Relaxed crystal structures

CaCO2(SO4) (C2/c), relaxed in r2SCAN:
{"group": "C2/c", "cell": {"a": 5.61, "b": 15.728, "c": 6.084, "beta": 114.35}, "sites": [["Ca", "4e", 0, 0.1754, 0.25], ["S", "4e", 0, 0.1701, 0.75], ["C", "4b", 0.5, 0, 0.5], ["O", "8f", 0.8494, 0.1182, 0.5362], ["O", "8f", 0.1745, 0.2241, 0.6786], ["O", "8f", 0.3421, 0.052, 0.466]]}

CaC2O5 (Fdd2), relaxed in r2SCAN:
{"group": "Fdd2", "cell": {"a": 12.691, "b": 9.215, "c": 6.142}, "sites": [["Ca", "8a", 0, 0, 0], ["O", "8a", 0, 0, 0.5983], ["C", "16b", 0.0985, 0.0055, 0.4986], ["O", "16b", 0.1055, 0.0536, 0.3096], ["O", "16b", 0.1692, 0.9689, 0.6266]]}

CaC2O5 (Cc), relaxed in r2SCAN:
{"group": "Cc", "cell": {"a": 6.06, "b": 12.387, "c": 5.572, "beta": 121.71}, "sites": [["Ca", "4a", 0, 0.1115, 0], ["C", "4a", -0.0102, 0.46, 0.5316], ["C", "4a", 0.0319, 0.2634, 0.51], ["O", "4a", 0.1305, 0.2756, 0.3632], ["O", "4a", 0.21, 0.4859, 0.5884], ["O", "4a", 0.2912, 0.0164, 0.4409], ["O", "4a", 0.4497, 0.1453, 0.0904], ["O", "4a", 0.4821, 0.3212, 0.0893]]}

CaCO2(SO4) (C2/c), relaxed in r2SCAN:
{"group": "C2/c", "cell": {"a": 13.265, "b": 6.062, "c": 6.991, "beta": 104.08}, "sites": [["Ca", "4e", 0, 0.1607, 0.25], ["S", "4e", 0, 0.6497, 0.25], ["C", "4d", 0.25, 0.25, 0.5], ["O", "8f", 0.0926, 0.5078, 0.2909], ["O", "8f", 0.0001, 0.8025, 0.4175], ["O", "8f", 0.1966, 0.1113, 0.4169]]}

Ca3C2O5(SO4)2 (P2), relaxed in r2SCAN:
{"group": "P2", "cell": {"a": 6.833, "b": 6.314, "c": 7.117, "beta": 119.51}, "sites": [["Ca", "1a", 0, 0, 0], ["Ca", "1c", 0.5, 0.2853, 0], ["Ca", "1b", 0, 0.6237, 0.5], ["S", "1c", 0.5, 0.7888, 0], ["S", "1b", 0, 0.1142, 0.5], ["C", "2e", 0.1672, 0.4791, 0.1727], ["O", "1a", 0, 0.6011, 0], ["O", "2e", 0.2301, 0.3172, 0.1141], ["O", "2e", 0.2291, 0.5499, 0.3522], ["O", "2e", 0.3697, 0.9297, 0.0639], ["O", "2e", 0.3491, 0.6472, 0.8219], ["O", "2e", 0.0702, -0.026, 0.3761], ["O", "2e", 0.8168, 0.2543, 0.3484]]}
